Crystal record: Zn2InN (P63/mmc)

This crystal was derived from Mg2InN (P63/mmc; itself a constructed crystal) by replacing Mg by Zn.

r2SCAN: meta-GGA DFT (our DFT code), gave the structure
HSE06: hybrid DFT (our DFT code), at the r2SCAN geometry
PBEsol: plane-wave DFT (our DFT code), relaxed for itself
PET-MAD-S 1.6: machine-learned potential, relaxed for itself

Computing times, on virtual CPUs of a shared AMD EPYC server
Method | k-points | One run
r2SCAN (our DFT code) | 14×14×3 | 33 s on 1 CPU
r2SCAN (VASP) | 14×14×3 | not given
PBEsol (our DFT code) | 14×14×3 | 22 s on 1 CPU
rMS-RPBEl (VASP) | 14×14×3 | not given
r2SCAN+D3(BJ) (our DFT code) | 14×14×3 | 18 s on 1 CPU
HSE06 (our DFT code) | 11×11×3 | 30 s on 6 CPUs
HSE12s (our DFT code) | 11×11×3 | 34 s on 6 CPUs
PET-MAD-S 1.6 | n/a | under 1 s on 1 CPU
One run is the wall time to compute the 8-atom cell from scratch, at fixed geometry with those k-points, plus any analysis of its bands, orbitals and charges, which differs between methods.

A machine-learned potential finds that this structure, once disturbed, distorts and gains at least 8 meV per atom. HSE06 tends to make a metal's bands too wide and its moments too large, so a GGA is often nearer to measurement. The density of states is a broadened average over interpolated bands, and can be 20% or more from the value at the Fermi level itself.

The crystal is hexagonal (P63/mmc). Its primitive cell in extended XYZ format, in Å:
8
Lattice="3.1844 0 0 -1.5922 2.7578 0 0 0 13.9272" pbc="T T T"
N 0 0 0
N 0 0 6.964
Zn 0 1.839 7.993
Zn 1.592 0.919 5.934
Zn 1.592 0.919 1.029
Zn 0 1.839 12.898
In 0 1.839 3.482
In 1.592 0.919 10.445

At 0 K, PBEsol finds it unstable against strain. In r2SCAN it is unstable against its elements.

Property | r2SCAN | HSE06 | PBEsol | PET-MAD-S 1.6
Formation energy (eV/atom) | 0.188 | n/a | 0.213 | 0.110
Volume per atom (Å³) | 15.29 | n/a | 14.98 | 14.91
Density of states at E_F (states/eV per atom) | 0.35 | 0.27 | 0.38 | n/a
Highest phonon at Γ (cm⁻¹) | n/a | n/a | 332 | 381

It has no band gap in r2SCAN. It has none in HSE06 or HSE12s either. rMS-RPBEl in the program VASP disagrees on the formation energy, giving 0.362 eV/atom.